Relaxed structures from a DFT study of these cases:
- an O vacancy near the interface of amorphous Al2O3 on amorphous InGa3Zn2O8
- an O vacancy with added N near the interface of amorphous Al2O3 on amorphous InGa3Zn2O8

They can include metastable forms and reference structures, such as a clean host or a free molecule. Learned potentials proposed many of the starting structures, and made any amorphous part.

A periodic cell (Al52Ga30In10NO157Zn20, charge +4, net moment 1 μB), relaxed in HSE06:
270
Lattice="11 0 0 0 11 0 0 0 25.3497" pbc="T T T"
O 9.713 5.231 0.092
N 0.337 7.923 0.145
O 7.494 9.135 0.284
In 2.478 3.798 0.371
Zn 7.092 0.073 0.525
Zn 3.653 0.71 0.621
O 5.75 6.991 0.831
Ga 3.806 7.12 0.878
Ga 5.6 4.974 0.973
O 5.749 3.068 1.147
O 0.937 8.558 1.065
O 3.761 5.286 1.218
O 0.053 0.813 1.457
In 0.042 5.933 1.466
Ga 8.76 8.658 1.497
O 3.254 10.107 1.593
O 2.917 2.221 1.677
O 8.76 3.34 1.739
Zn 1.4 10.416 1.724
Zn 10.556 2.732 2.137
O 6.156 0.318 2.216
O 8.77 10.355 2.233
O 0.776 4.228 2.406
O 9.761 7.416 2.461
Ga 6.027 2.062 2.611
O 4.018 7.783 2.6
O 6.147 5.339 2.795
Ga 5.75 7.197 3.115
O 7.338 8.134 3.131
Ga 10.087 0.161 3.211
Zn 7.976 4.246 3.231
Ga 3.77 9.797 3.309
O 1.107 6.657 3.433
Ga 2.857 2 3.476
O 0.391 9.845 3.505
In 7.117 10.183 3.682
Ga 10.978 8.062 3.787
O 4.655 2.505 3.861
O 7.276 2.505 3.872
O 2.762 0.277 3.967
O 10.104 1.832 4.03
Zn 4.834 4.539 3.964
Ga 1.375 4.711 4.079
Zn 2.951 7.046 4.155
Zn 8.525 7.087 4.276
O 5.273 9.748 4.357
O 3.142 5.171 4.625
O 1.814 2.88 4.666
O 8.518 5.294 4.678
O 2.877 8.83 4.875
O 8.772 10.766 4.869
O 5.14 7.179 4.96
Ga 8.375 1.638 5.08
Zn 1.599 10.335 5.103
O 9.963 7.969 5.339
Ga 5.473 2.397 5.582
O 5.897 4.192 5.665
Zn 10.783 2.887 5.832
O 0.575 4.713 5.765
O 6.679 1.057 5.92
Ga 4.518 8.805 5.888
Zn 4.83 5.897 6.341
O 8.879 2.76 6.461
In 2.469 3.801 6.599
In 7.743 4.827 6.582
O 0.542 10.232 6.646
Zn 10.8 6.25 6.705
In 9.25 9.64 6.686
O 4.061 2.381 6.757
O 4.526 10.419 6.898
O 7.197 9.204 7.092
Ga 6.301 10.784 7.264
O 1.435 7.044 7.35
O 0.978 2.447 7.468
O 9.265 5.716 7.585
O 6.285 6.096 7.607
O 3.693 5.08 7.695
O 4.229 8.047 7.685
Ga 0.925 8.697 7.767
Zn 1.448 0.534 7.854
O 9.03 0.221 8.132
O 10.158 8.631 8.312
Ga 4.515 1.916 8.472
In 8.129 2.124 8.472
O 6.2 1.131 8.588
Ga 3.882 9.818 8.604
O 7.152 3.974 8.656
Zn 2.952 6.697 8.682
In 6.22 7.857 8.742
O 2.045 9.609 8.827
O 3.227 0.734 8.904
Ga 5.43 4.85 8.864
Ga 0.413 2.766 9.26
Zn 8.907 5.088 9.351
O 9.661 3.201 9.522
O 5.519 9.71 9.526
O 0.335 0.904 9.734
O 4.578 3.308 9.659
O 1.682 3.984 9.802
O 4.886 6.312 9.916
O 7.806 7.299 9.929
Ga 9.523 7.888 9.851
Ga 9.666 10.993 9.874
Zn 2.046 0.16 10.43
O 10.112 6.264 10.43
Zn 6.315 0.225 10.536
O 8.237 1.03 10.556
O 2.153 6.98 10.563
Ga 3.146 3.377 10.828
O 9.857 9.457 10.909
In 0.833 5.456 11.164
O 3.046 9.825 11.319
O 2.491 1.817 11.565
In 9.165 2.604 11.693
Ga 4.474 6.4 11.733
Zn 7.86 6.361 11.745
O 10.985 3.603 11.933
Ga 2.234 8.319 11.873
O 5.366 1.011 12.036
O 3.583 4.718 12.017
O 8.185 4.468 12.093
O 6.094 6.963 12.386
Zn 3.774 0.092 12.604
O 10.361 1.142 12.818
Ga 9.895 9.087 12.778
Ga 1.157 1.562 12.872
O 8.504 7.887 12.927
O 3.512 7.487 12.956
O 0.668 8.335 12.955
O 0.71 5.653 13.267
Ga 6.214 1.869 13.392
Ga 6.753 8.281 13.538
O 2.05 0.085 13.556
O 8.062 2.134 13.6
Al 0.065 4.088 13.65
O 6.008 3.678 13.661
Al 7.821 4.129 13.804
Zn 4.143 4.194 13.762
O 6.549 10.066 13.793
O 1.291 2.908 14.08
Al 0.764 7.068 14.246
O 9.733 10.062 14.332
Ga 9.466 0.982 14.562
O 9.56 4.092 14.569
O 7.512 5.641 14.775
Al 3.772 7.528 14.791
O 4.25 5.749 15.025
O 5.547 1.39 15.099
O 5.805 7.653 15.102
O 3.396 9.306 15.119
O 10.356 7.307 15.238
Al 2.041 10.498 15.208
O 2.133 6.818 15.273
Al 6.5 10.873 15.331
O 3.326 3.48 15.492
Al 5.914 5.835 15.642
Al 8.813 6.511 15.699
Al 1.454 2.566 15.847
Al 9.977 9.02 15.783
O 8.116 0.386 15.905
O 10.551 1.962 15.877
Al 2.628 5.173 15.903
O 2.274 1.018 16.061
Al 4.84 2.743 16.131
O 8.333 8.246 16.077
O 0.656 9.7 16.063
O 0.892 4.327 16.163
Al 9.851 3.607 16.383
O 5.873 4.168 16.485
O 5.78 9.842 16.546
Al 6.648 8.253 16.73
Al 4.112 9.367 16.764
O 8.171 2.904 16.94
O 9.05 5.224 16.923
O 4.163 7.67 17.095
O 6.779 6.411 17.192
Al 7.401 4.455 17.354
Al 8.105 1.244 17.465
O 4.388 1.967 17.606
O 2.924 10.241 17.608
O 2.712 5.339 17.665
Al 1.166 9.653 17.808
Al 2.747 1.072 17.901
O 1.623 2.603 17.861
Al 1.179 4.418 18.097
Al 2.975 7.005 18.203
O 6.66 0.681 18.337
O 10.365 3.51 18.259
O 1.526 7.99 18.253
O 10.344 9.131 18.271
O 9.473 0.861 18.527
O 0.164 5.778 18.54
O 6.988 8.585 18.456
O 0.995 0.272 18.635
Al 0.031 1.873 18.619
Al 7.376 6.893 18.923
Al 9.559 5.106 19.009
Al 10.881 7.465 18.983
Al 5.212 1.594 19.131
O 7.62 4.78 19.099
O 9.101 6.893 19.206
Al 6.515 10.115 19.326
Al 9.584 10.294 19.393
O 3.514 0.996 19.636
O 4.875 9.392 19.652
O 3.525 6.872 19.878
O 5.97 2.957 20.103
O 6.076 6.488 20.09
O 8.062 10.108 20.245
O 1.785 4.541 20.325
O 0.572 1.971 20.355
Al 1.104 0.208 20.495
Al 6.233 4.736 20.458
O 5.774 0.473 20.608
Al 5.056 7.896 20.631
O 2.265 9.821 20.559
Al 3.939 10.563 20.635
O 0.509 7.333 20.665
O 9.864 4.776 20.824
O 10.585 10.323 20.814
Al 3.062 5.593 20.964
Al 6.574 1.832 21.393
Al 1.373 3.138 21.354
Al 1.914 8.257 21.416
O 4.492 4.693 21.506
Al 0.334 5.714 21.549
O 6.348 8.603 21.726
O 8.288 2.123 21.805
Al 8.847 3.846 21.922
O 3.736 8.243 21.88
Al 7.749 9.559 21.886
O 7.289 4.77 21.958
O 2.784 2.456 22.248
O 1.144 0.356 22.306
O 2.081 6.354 22.287
O 4.013 10.96 22.492
O 0.609 4.133 22.568
Al 10.841 10.1 22.602
Al 4.231 3.369 22.656
O 9.258 9.071 22.707
O 5.732 2.433 22.825
O 1.016 8.708 22.973
O 7.225 10.984 22.951
Al 2.584 0.844 23.051
O 10.642 6.393 23.203
Al 8.53 1.284 23.421
Al 6.816 5.661 23.398
Al 4.262 7.904 23.457
Al 5.475 10.705 23.463
O 9.291 3.608 23.62
O 5.41 6.618 23.652
Al 9.452 7.61 23.657
O 10.098 0.522 23.883
Al 1.381 7.035 23.89
O 7.853 6.989 23.979
Al 10.879 4.485 24.174
O 5.292 9.122 24.229
O 4.143 3.441 24.419
O 2.052 0.765 24.721
Al 5.821 2.548 24.708
O 2.997 7.579 24.659
O 6.759 4.5 24.793
Al 6.496 7.912 24.808
O 5.286 0.781 24.888
O 7.651 1.886 24.862
Al 0.349 1.241 25.031
O 1.302 5.47 24.996
O 0.465 2.993 25.152
O 10.059 8.383 25.245
Ga 8.473 3.783 25.345

A periodic cell (Al52Ga30In10NO157Zn20, charge +3, net moment 2 μB), relaxed in HSE06:
270
Lattice="11 0 0 0 11 0 0 0 25.3497" pbc="T T T"
Ga 8.464 4.005 0.08
O 7.693 9.229 0.221
O 10.967 9.297 0.177
In 2.559 3.877 0.31
Zn 7.454 0.234 0.626
Zn 3.479 0.684 0.65
Ga 5.629 5.16 0.917
O 6.169 7.027 0.941
Ga 3.242 7.194 1.04
O 5.692 3.231 1.114
O 3.782 5.424 1.098
In 0.053 6.119 1.369
O 3.059 10.064 1.605
O 0.03 1.134 1.65
O 2.904 2.306 1.65
O 8.756 3.659 1.828
Ga 8.492 8.716 1.763
Zn 1.287 9.433 1.81
O 1.607 7.455 1.886
O 6.201 0.485 2.159
O 8.734 10.527 2.239
Zn 10.521 2.967 2.309
O 9.762 7.539 2.317
Ga 6.012 2.229 2.571
O 0.658 4.534 2.571
O 4.113 7.87 2.575
O 6.053 5.382 2.822
Ga 5.816 7.269 2.874
Ga 10.179 0.297 3.114
O 7.285 8.364 3.182
Zn 7.881 4.527 3.328
Ga 3.74 9.887 3.3
Ga 2.795 2.044 3.439
O 0.207 9.724 3.492
In 7.058 10.431 3.737
O 4.61 2.583 3.822
O 7.269 2.67 3.851
Zn 4.675 4.637 3.921
Zn 2.526 7.231 3.893
O 2.678 0.333 3.981
Ga 10.439 7.992 3.992
O 10.124 1.926 4.131
Ga 1.286 4.853 4.278
O 5.215 9.961 4.37
O 3.089 5.473 4.546
O 0.65 6.737 4.473
O 1.901 3.025 4.667
O 8.306 5.634 4.776
O 2.918 8.861 4.827
O 8.709 10.932 4.91
O 5.543 7.368 5.049
Zn 1.51 10.25 5.008
Ga 8.344 1.776 5.052
Zn 7.59 7.403 5.089
O 9.356 8.199 5.431
Ga 5.387 2.493 5.546
O 5.789 4.276 5.662
Ga 4.538 8.852 5.84
O 6.601 1.161 5.877
Zn 10.775 2.78 5.895
O 0.58 4.557 6.013
Zn 4.776 6.005 6.263
O 8.818 2.836 6.498
In 7.707 4.835 6.605
Zn 10.793 6.219 6.631
O 0.498 10.183 6.6
In 2.439 3.749 6.716
In 9.198 9.818 6.73
O 4.034 2.372 6.792
O 4.469 10.441 6.904
O 7.133 9.285 7.103
Ga 6.231 10.867 7.178
O 0.969 2.312 7.516
O 1.313 7.035 7.51
O 9.231 5.815 7.581
O 6.244 6.147 7.592
O 3.681 5.123 7.665
O 4.187 8.065 7.672
Zn 1.518 0.459 7.801
Ga 0.827 8.707 7.807
O 9.059 0.329 8.172
O 10.097 8.819 8.448
Ga 4.522 1.915 8.499
In 8.097 2.165 8.503
O 6.199 1.125 8.589
Ga 3.869 9.811 8.609
O 7.119 4.014 8.658
Zn 2.913 6.718 8.677
In 6.19 7.886 8.749
Ga 5.38 4.893 8.814
O 2.007 9.668 8.772
O 3.252 0.73 8.956
Ga 0.392 2.699 9.288
Zn 8.935 5.103 9.31
O 9.654 3.217 9.54
O 4.558 3.341 9.64
O 5.468 9.688 9.584
O 1.65 3.96 9.787
O 0.295 0.895 9.867
O 4.845 6.331 9.913
Ga 9.479 7.914 9.904
Ga 9.654 10.957 9.91
O 7.761 7.342 9.968
Zn 2.013 0.131 10.421
Zn 6.328 0.188 10.526
O 10.045 6.271 10.487
O 8.22 1.015 10.585
O 2.084 6.969 10.566
Ga 3.13 3.38 10.811
O 9.808 9.454 11.013
In 0.788 5.439 11.16
O 3.016 9.784 11.289
O 2.51 1.812 11.555
In 9.173 2.566 11.713
Zn 7.901 6.314 11.744
Ga 4.505 6.368 11.734
Ga 2.219 8.283 11.881
O 5.388 0.983 12.03
O 0.003 3.564 11.953
O 3.59 4.697 12.018
O 8.202 4.421 12.123
O 6.125 6.889 12.413
Zn 3.777 0.087 12.519
Ga 1.16 1.555 12.842
O 10.369 1.108 12.858
O 3.529 7.455 12.935
Ga 9.897 9.056 12.868
O 8.544 7.802 12.994
O 0.683 8.316 13.003
O 0.699 5.64 13.281
Ga 6.232 1.82 13.397
O 2.077 0.074 13.498
O 8.074 2.099 13.627
Ga 6.789 8.217 13.557
O 6.013 3.625 13.676
Al 0.091 4.062 13.669
Zn 4.15 4.136 13.749
Al 7.834 4.068 13.823
O 6.595 10.007 13.786
O 1.319 2.874 14.078
Al 0.775 7.047 14.283
O 9.751 10.006 14.437
Ga 9.503 0.92 14.594
O 9.588 4.052 14.59
O 7.526 5.573 14.798
Al 3.799 7.476 14.754
O 4.26 5.693 15.009
O 5.565 1.326 15.103
O 5.803 7.596 15.102
O 3.457 9.266 15.075
Al 2.109 10.469 15.126
O 2.167 6.781 15.278
O 10.401 7.26 15.325
Al 6.536 10.817 15.318
O 3.351 3.425 15.498
Al 5.919 5.781 15.636
Al 8.841 6.463 15.683
Al 1.511 2.519 15.84
O 8.126 0.362 15.906
O 10.598 1.911 15.901
Al 2.647 5.123 15.9
Al 10.016 8.97 15.947
O 2.352 0.966 16.028
O 8.321 8.169 16.047
O 0.771 9.646 15.972
Al 4.865 2.682 16.131
O 0.934 4.278 16.159
Al 9.892 3.562 16.385
O 5.882 4.113 16.48
O 5.832 9.784 16.542
Al 6.675 8.187 16.735
Al 4.166 9.317 16.713
O 8.196 2.871 16.942
O 9.064 5.178 16.933
O 4.178 7.636 17.106
O 6.763 6.354 17.196
Al 7.406 4.414 17.338
Al 8.112 1.212 17.456
O 4.444 1.932 17.633
O 3.022 10.195 17.601
O 2.754 5.298 17.664
Al 1.263 9.632 17.682
O 1.671 2.538 17.831
Al 2.817 1.024 17.876
O 10.261 9.08 17.96
Al 1.235 4.347 18.137
O 10.405 3.448 18.245
Al 2.945 6.987 18.157
O 1.493 7.98 18.178
O 6.693 0.622 18.334
O 1.046 0.201 18.525
O 9.509 0.795 18.464
Al 0.063 1.795 18.547
O 0.187 5.726 18.461
O 7.039 8.53 18.462
Al 9.575 5.064 18.927
Al 7.37 6.812 18.92
Al 10.882 7.407 18.887
O 7.619 4.754 19.084
O 9.116 6.859 19.145
Al 5.269 1.551 19.171
Al 9.588 10.192 19.235
Al 6.566 10.067 19.326
O 3.518 0.936 19.639
O 4.974 9.29 19.736
O 3.266 6.89 19.892
O 6 6.394 20.039
O 6.082 2.838 20.165
O 1.792 4.361 20.167
O 8.133 10.12 20.236
O 0.587 1.823 20.294
Al 1.208 0.084 20.366
Al 6.239 4.631 20.459
O 2.389 9.706 20.491
O 10.744 10.028 20.519
O 5.768 0.397 20.58
O 0.538 7.244 20.554
Al 4.015 10.516 20.649
O 9.855 4.747 20.736
Al 3.067 5.423 20.817
Al 5.276 7.87 20.758
Al 2.169 8.007 21.133
Al 1.344 3.024 21.29
O 4.49 4.561 21.383
Al 0.318 5.654 21.442
Al 6.661 1.615 21.534
O 6.64 8.412 21.731
O 8.348 2.161 21.848
Al 8.84 3.89 21.883
O 7.3 4.823 21.95
O 3.908 8.085 21.906
Al 7.826 9.624 21.919
O 2.127 6.149 22.144
O 1.089 0.165 22.215
O 2.738 2.361 22.213
Al 0.049 9.717 22.245
O 0.552 4.048 22.465
O 3.978 10.899 22.513
Al 4.22 3.27 22.591
O 1.217 8.493 22.746
O 9.404 9.093 22.688
O 7.083 0.044 22.806
O 5.725 2.383 22.833
Al 2.487 0.747 23.034
O 10.653 6.326 23.037
Al 6.856 5.743 23.389
Al 8.765 1.762 23.588
O 9.27 3.607 23.639
Al 9.54 7.557 23.587
Al 4.319 7.938 23.556
Al 5.436 10.797 23.565
Al 1.52 6.943 23.66
O 5.463 6.661 23.785
O 7.933 7.05 23.942
Al 10.937 4.513 24.119
O 10.084 0.874 24.195
O 4.143 3.524 24.325
O 5.38 9.164 24.252
O 2.948 7.654 24.613
O 1.988 0.8 24.696
Al 5.76 2.571 24.736
O 6.808 4.598 24.77
O 5.133 0.867 24.93
O 7.589 1.981 24.924
O 1.315 5.593 24.863
Al 6.615 7.979 24.855
N 10.655 8.213 25.059
Al 0.384 1.38 25.244
O 0.595 3.153 25.173
O 9.774 5.351 25.32

A periodic cell (Al52Ga30In10NO157Zn20, charge +2, net moment 1 μB), relaxed in HSE06:
270
Lattice="11 0 0 0 11 0 0 0 25.3497" pbc="T T T"
Ga 8.467 3.833 0.027
O 7.664 9.197 0.207
In 2.535 3.835 0.301
O 10.768 9.095 0.382
Zn 7.321 0.166 0.601
Zn 3.514 0.638 0.663
Ga 5.631 5.079 0.886
O 6.139 6.952 0.854
O 5.744 3.164 1.107
O 3.794 5.36 1.107
Ga 3.264 7.136 1.058
In 0.052 6.119 1.275
O 10.965 1.086 1.5
O 2.914 2.269 1.645
Zn 1.271 9.326 1.637
O 3.042 10.028 1.61
Ga 8.644 8.727 1.661
O 8.705 3.524 1.804
O 1.656 7.361 1.963
O 6.169 0.445 2.176
Zn 10.512 2.926 2.224
O 8.729 10.507 2.235
O 9.739 7.434 2.332
O 0.618 4.507 2.529
Ga 6.025 2.192 2.592
O 4.168 7.849 2.559
Ga 5.877 7.244 2.74
O 6.083 5.354 2.786
Ga 10.226 0.255 3.013
O 7.329 8.318 3.09
Zn 7.912 4.478 3.287
Ga 3.743 9.841 3.293
Ga 2.815 2.011 3.438
O 0.213 9.682 3.45
In 7.08 10.341 3.699
O 4.615 2.587 3.824
O 7.254 2.641 3.888
Zn 4.69 4.661 3.904
Zn 2.513 7.197 3.893
O 2.702 0.304 3.988
Ga 10.436 7.96 3.968
O 10.136 1.838 4.069
Ga 1.26 4.818 4.231
O 5.225 9.954 4.37
O 3.063 5.424 4.516
O 0.626 6.71 4.53
O 1.869 2.978 4.64
O 8.329 5.584 4.739
O 2.933 8.822 4.821
Ga 8.361 1.726 5.046
Zn 7.596 7.352 4.998
Zn 1.495 10.202 4.955
O 8.646 10.887 4.952
O 5.573 7.368 5.082
O 9.328 8.186 5.395
Ga 5.417 2.514 5.54
O 5.801 4.301 5.646
Zn 10.827 2.725 5.831
Ga 4.558 8.842 5.833
O 6.624 1.212 5.965
O 0.591 4.523 5.989
Zn 4.823 6.015 6.284
O 8.877 2.811 6.462
In 7.737 4.823 6.583
Zn 10.823 6.215 6.565
O 0.517 10.156 6.578
In 2.458 3.762 6.674
In 9.188 9.782 6.729
O 4.05 2.385 6.783
O 4.476 10.43 6.908
O 7.132 9.29 7.173
Ga 6.234 10.872 7.191
O 1 2.293 7.498
O 9.265 5.805 7.545
O 1.324 7.011 7.531
O 6.282 6.138 7.619
O 3.704 5.119 7.654
O 4.199 8.059 7.685
Zn 1.556 0.443 7.751
Ga 0.845 8.692 7.792
O 9.078 0.314 8.172
O 10.111 8.795 8.426
Ga 4.528 1.92 8.492
In 8.109 2.146 8.461
O 6.195 1.112 8.626
O 7.132 3.984 8.617
Ga 3.878 9.801 8.613
Zn 2.936 6.71 8.676
Ga 5.402 4.885 8.813
In 6.204 7.894 8.751
O 2.013 9.667 8.765
O 3.257 0.733 8.948
Ga 0.406 2.69 9.257
Zn 8.992 5.094 9.271
O 9.666 3.209 9.518
O 4.569 3.34 9.646
O 5.45 9.672 9.625
O 1.659 3.949 9.789
O 0.295 0.907 9.884
O 4.855 6.318 9.917
Ga 9.495 7.911 9.89
Ga 9.658 10.97 9.915
O 7.776 7.348 9.974
Zn 2.01 0.139 10.404
Zn 6.315 0.198 10.532
O 10.073 6.269 10.462
O 8.224 1.019 10.59
O 2.122 6.966 10.592
Ga 3.138 3.376 10.816
O 9.823 9.455 11
In 0.807 5.437 11.156
O 2.994 9.806 11.31
O 2.517 1.812 11.573
In 9.174 2.58 11.698
Zn 7.885 6.324 11.733
Ga 4.487 6.384 11.732
Ga 2.221 8.295 11.898
O 5.379 0.995 12.043
O -0.001 3.578 11.952
O 3.583 4.704 12.022
O 8.204 4.437 12.122
O 6.113 6.906 12.407
Zn 3.755 0.112 12.536
O 10.365 1.129 12.862
Ga 1.159 1.56 12.857
Ga 9.893 9.066 12.854
O 3.534 7.476 12.954
O 8.534 7.821 12.986
O 0.676 8.325 13.007
O 0.692 5.649 13.278
Ga 6.229 1.843 13.398
O 2.061 0.084 13.537
Ga 6.779 8.234 13.548
O 8.071 2.116 13.626
O 6.015 3.65 13.677
Al 0.085 4.072 13.667
Al 7.84 4.089 13.824
Zn 4.151 4.165 13.758
O 6.6 10.025 13.793
O 1.316 2.892 14.083
Al 0.768 7.052 14.282
O 9.754 10.026 14.418
Ga 9.497 0.949 14.595
O 9.585 4.062 14.592
O 7.533 5.6 14.797
Al 3.795 7.501 14.782
O 4.264 5.719 15.024
O 5.568 1.351 15.106
O 5.817 7.617 15.104
O 3.435 9.287 15.105
Al 2.086 10.486 15.174
O 2.16 6.797 15.275
O 10.392 7.283 15.32
Al 6.535 10.839 15.325
O 3.351 3.45 15.501
Al 5.927 5.8 15.641
Al 8.831 6.489 15.709
O 8.132 0.374 15.915
O 10.593 1.935 15.902
Al 1.502 2.548 15.851
Al 2.643 5.149 15.911
Al 10.013 8.997 15.916
O 2.33 0.995 16.05
O 0.732 9.678 16.033
Al 4.863 2.705 16.134
O 8.335 8.208 16.084
O 0.934 4.305 16.167
Al 9.891 3.582 16.397
O 5.889 4.132 16.482
O 5.818 9.809 16.54
Al 6.663 8.213 16.741
Al 4.152 9.346 16.745
O 8.195 2.881 16.947
O 9.067 5.194 16.935
O 4.189 7.654 17.094
O 6.779 6.373 17.195
Al 7.412 4.427 17.351
Al 8.113 1.222 17.474
O 4.43 1.947 17.625
O 2.987 10.222 17.608
O 2.758 5.329 17.669
O 1.666 2.572 17.848
Al 1.235 9.642 17.759
Al 2.795 1.05 17.898
O 10.316 9.111 18.117
Al 1.252 4.386 18.164
Al 2.994 7.003 18.2
O 1.531 7.977 18.204
O 6.681 0.641 18.337
O 10.4 3.478 18.251
O 9.503 0.829 18.497
O 0.19 5.751 18.492
O 7.008 8.546 18.463
O 1.025 0.232 18.587
Al 0.058 1.833 18.579
Al 7.375 6.848 18.935
Al 10.893 7.435 18.918
Al 9.579 5.083 18.956
O 7.625 4.754 19.092
Al 5.25 1.564 19.162
O 9.116 6.872 19.153
Al 6.535 10.07 19.343
Al 9.607 10.257 19.346
O 3.522 0.966 19.64
O 4.901 9.332 19.666
O 3.471 6.899 19.896
O 6.053 6.431 20.075
O 6.018 2.881 20.159
O 1.85 4.454 20.201
O 8.101 10.111 20.235
O 0.602 1.918 20.305
Al 1.162 0.154 20.445
Al 6.244 4.672 20.467
O 2.324 9.765 20.513
O 5.769 0.41 20.579
O 0.523 7.316 20.585
Al 3.98 10.529 20.642
Al 5.109 7.869 20.686
O 10.644 10.252 20.738
O 9.871 4.759 20.755
Al 3.064 5.552 20.924
Al 1.404 3.093 21.291
Al 1.989 8.183 21.345
Al 6.632 1.67 21.482
O 4.503 4.665 21.461
Al 0.306 5.723 21.497
O 8.34 2.122 21.744
O 6.465 8.541 21.68
Al 8.861 3.844 21.868
O 7.323 4.785 21.947
O 3.803 8.198 21.931
Al 7.776 9.609 21.907
O 1.184 0.329 22.24
O 2.808 2.441 22.212
O 2.066 6.329 22.209
O 0.605 4.103 22.461
O 4.032 10.944 22.495
Al 4.268 3.341 22.616
Al 10.885 10.097 22.561
O 9.294 9.14 22.745
O 7.151 0.08 22.842
O 5.76 2.416 22.832
O 1.052 8.692 22.861
Al 2.595 0.833 23.036
O 10.599 6.341 23.055
Al 6.849 5.704 23.377
Al 8.721 1.559 23.457
Al 5.471 10.751 23.536
O 9.312 3.439 23.583
Al 9.525 7.617 23.633
Al 4.27 7.904 23.553
O 5.431 6.623 23.71
Al 1.323 7.091 23.837
O 10.172 0.611 23.887
O 7.905 7.028 23.908
Al 10.943 4.443 24.102
O 5.361 9.13 24.242
O 4.165 3.481 24.361
O 2.049 0.744 24.686
Al 5.798 2.545 24.72
O 6.807 4.51 24.727
O 2.919 7.66 24.66
Al 6.604 7.948 24.811
O 5.202 0.82 24.924
O 7.673 1.898 24.895
O 1.318 5.509 24.866
N 10.78 7.969 25.024
Al 0.396 1.265 25.113
O 0.599 3.028 25.068
O 9.763 5.177 25.311
